Relaxed crystal structures

LaMnSi (P4/nmm), relaxed in r2SCAN:
{"group": "P4/nmm", "origin": 2, "cell": {"a": 4.203, "c": 7.538}, "sites": [["La", "2c", 0.25, 0.25, 0.3303], ["Mn", "2a", 0.75, 0.25, 0], ["Si", "2c", 0.25, 0.25, 0.8067]]}

ScMnSi (P-62m), relaxed in r2SCAN:
{"group": "P-62m", "cell": {"a": 6.592, "c": 3.936}, "sites": [["Sc", "3g", 0.5782, 0, 0.5], ["Mn", "3f", 0.2392, 0, 0], ["Si", "2c", "1/3", "2/3", 0], ["Si", "1b", 0, 0, 0.5]]}

YMnGa (P-62m), relaxed in r2SCAN:
{"group": "P-62m", "cell": {"a": 7.07, "c": 4.279}, "sites": [["Y", "3g", 0.5768, 0, 0.5], ["Mn", "3f", 0.2326, 0, 0], ["Ga", "2c", "1/3", "2/3", 0], ["Ga", "1b", 0, 0, 0.5]]}

YMnGa (Amm2), relaxed in r2SCAN:
{"group": "Amm2", "cell": {"a": 4.282, "b": 20.514, "c": 7.054}, "sites": [["Y", "2a", 0, 0, 0.405], ["Y", "4e", 0.5, 0.0984, 0.0697], ["Y", "4e", 0.5, 0.2305, 0.7251], ["Mn", "2b", 0.5, 0, 0.7319], ["Mn", "4d", 0, 0.1047, 0.7345], ["Mn", "4d", 0, 0.1694, 0.395], ["Ga", "2a", 0, 0, 0.9569], ["Ga", "4e", 0.5, 0.1044, 0.5057], ["Ga", "4d", 0, 0.1988, 0.0096]]}

CaMnGe (P4/nmm), relaxed in r2SCAN:
{"group": "P4/nmm", "origin": 2, "cell": {"a": 4.24, "c": 7.13}, "sites": [["Ca", "2c", 0.25, 0.25, 0.3332], ["Mn", "2a", 0.75, 0.25, 0], ["Ge", "2c", 0.25, 0.25, 0.782]]}

CaMnGe (Amm2), relaxed in r2SCAN:
{"group": "Amm2", "cell": {"a": 4.358, "b": 20.686, "c": 7.026}, "sites": [["Ca", "2a", 0, 0, 0.402], ["Ca", "4e", 0.5, 0.1001, 0.0765], ["Ca", "4e", 0.5, 0.2304, 0.7313], ["Mn", "2b", 0.5, 0, 0.7316], ["Mn", "4d", 0, 0.1068, 0.7413], ["Mn", "4d", 0, 0.1737, 0.3998], ["Ge", "2a", 0, 0, 0.943], ["Ge", "4e", 0.5, 0.1048, 0.5155], ["Ge", "4d", 0, 0.1985, 0.0187]]}

LuMnGa (Amm2), relaxed in r2SCAN:
{"group": "Amm2", "cell": {"a": 4.184, "b": 19.989, "c": 6.941}, "sites": [["Lu", "2a", 0, 0, 0.405], ["Lu", "4e", 0.5, 0.0991, 0.0747], ["Lu", "4e", 0.5, 0.2299, 0.7253], ["Mn", "2b", 0.5, 0, 0.7391], ["Mn", "4d", 0, 0.1038, 0.7381], ["Mn", "4d", 0, 0.1697, 0.3933], ["Ga", "2a", 0, 0, 0.9716], ["Ga", "4e", 0.5, 0.1032, 0.5037], ["Ga", "4d", 0, 0.1995, 0.01]]}

LaMnGa (Amm2), relaxed in r2SCAN:
{"group": "Amm2", "cell": {"a": 4.502, "b": 21.528, "c": 7.265}, "sites": [["La", "2a", 0, 0, 0.405], ["La", "4e", 0.5, 0.0958, 0.0672], ["La", "4e", 0.5, 0.2314, 0.7374], ["Mn", "2b", 0.5, 0, 0.72], ["Mn", "4d", 0, 0.1067, 0.7326], ["Mn", "4d", 0, 0.1695, 0.4075], ["Ga", "2a", 0, 0, 0.9236], ["Ga", "4e", 0.5, 0.1056, 0.519], ["Ga", "4d", 0, 0.197, 0.0204]]}

YMnIn (Amm2), relaxed in r2SCAN:
{"group": "Amm2", "cell": {"a": 4.578, "b": 21.36, "c": 7.28}, "sites": [["Y", "2a", 0, 0, 0.405], ["Y", "4e", 0.5, 0.0987, 0.0501], ["Y", "4e", 0.5, 0.2326, 0.7281], ["Mn", "2b", 0.5, 0, 0.7234], ["Mn", "4d", 0, 0.1068, 0.724], ["Mn", "4d", 0, 0.1715, 0.3954], ["In", "2a", 0, 0, 0.955], ["In", "4e", 0.5, 0.1056, 0.4933], ["In", "4d", 0, 0.1992, 0.0088]]}

MnIrGa (P3m1), relaxed in PBE:
{"group": "P3m1", "cell": {"a": 4.252, "c": 5.294}, "sites": [["Mn", "1a", 0, 0, 0], ["Mn", "1b", "1/3", "2/3", 0.1516], ["Ir", "1c", "2/3", "1/3", 0.3203], ["Ga", "1a", 0, 0, 0.4846], ["Ir", "1b", "1/3", "2/3", 0.6658], ["Ga", "1c", "2/3", "1/3", 0.8354]]}

YMnIn (Amm2), relaxed in r2SCAN:
{"group": "Amm2", "cell": {"a": 4.536, "b": 20.948, "c": 7.423}, "sites": [["Y", "2a", 0, 0, 0.405], ["Y", "4e", 0.5, 0.0994, 0.077], ["Y", "4e", 0.5, 0.2308, 0.7366], ["Mn", "2b", 0.5, 0, 0.714], ["In", "4d", 0, 0.1085, 0.7327], ["Mn", "4d", 0, 0.1633, 0.3879], ["In", "2a", 0, 0, 0.9714], ["Mn", "4e", 0.5, 0.1056, 0.4988], ["In", "4d", 0, 0.2046, 0.0212]]}

YMnGa (Amm2), relaxed in r2SCAN:
{"group": "Amm2", "cell": {"a": 4.352, "b": 20.214, "c": 6.991}, "sites": [["Y", "2a", 0, 0, 0.405], ["Y", "4e", 0.5, 0.0985, 0.0703], ["Y", "4e", 0.5, 0.2311, 0.7392], ["Mn", "2b", 0.5, 0, 0.7217], ["Ga", "4d", 0, 0.1087, 0.7431], ["Mn", "4d", 0, 0.1663, 0.4], ["Ga", "2a", 0, 0, 0.9517], ["Mn", "4e", 0.5, 0.1058, 0.5171], ["Ga", "4d", 0, 0.2011, 0.0236]]}

LaMnGa (Amm2), relaxed in PBE:
{"group": "Amm2", "cell": {"a": 4.512, "b": 21.076, "c": 7.148}, "sites": [["La", "2a", 0, 0, 0.405], ["La", "4e", 0.5, 0.0919, 0.0551], ["La", "4e", 0.5, 0.2353, 0.7452], ["Mn", "2b", 0.5, 0, 0.702], ["Mn", "4d", 0, 0.1103, 0.7217], ["Mn", "4d", 0, 0.1698, 0.4161], ["Ga", "2a", 0, 0, 0.8975], ["Ga", "4e", 0.5, 0.1087, 0.5202], ["Ga", "4d", 0, 0.1954, 0.021]]}

MnCoGa (P3m1), relaxed in r2SCAN:
{"group": "P3m1", "cell": {"a": 4.104, "c": 5.07}, "sites": [["Mn", "1a", 0, 0, 0], ["Mn", "1b", "1/3", "2/3", 0.1766], ["Co", "1c", "2/3", "1/3", 0.3305], ["Ga", "1a", 0, 0, 0.4908], ["Co", "1b", "1/3", "2/3", 0.6703], ["Ga", "1c", "2/3", "1/3", 0.8263]]}

YMnAl (Amm2), relaxed in r2SCAN:
{"group": "Amm2", "cell": {"a": 4.429, "b": 20.36, "c": 7.079}, "sites": [["Y", "2a", 0, 0, 0.405], ["Y", "4e", 0.5, 0.098, 0.0715], ["Y", "4e", 0.5, 0.2313, 0.7387], ["Mn", "2b", 0.5, 0, 0.7176], ["Al", "4d", 0, 0.1089, 0.7407], ["Mn", "4d", 0, 0.166, 0.3994], ["Al", "2a", 0, 0, 0.9451], ["Mn", "4e", 0.5, 0.1062, 0.5143], ["Al", "4d", 0, 0.2011, 0.0223]]}

LaMnAl (Amm2), relaxed in r2SCAN:
{"group": "Amm2", "cell": {"a": 4.656, "b": 21.355, "c": 7.299}, "sites": [["La", "2a", 0, 0, 0.405], ["La", "4e", 0.5, 0.0958, 0.0678], ["La", "4e", 0.5, 0.2311, 0.7415], ["Mn", "2b", 0.5, 0, 0.7107], ["Al", "4d", 0, 0.1099, 0.7406], ["Mn", "4d", 0, 0.1674, 0.4077], ["Al", "2a", 0, 0, 0.9197], ["Mn", "4e", 0.5, 0.1066, 0.5258], ["Al", "4d", 0, 0.1984, 0.0255]]}
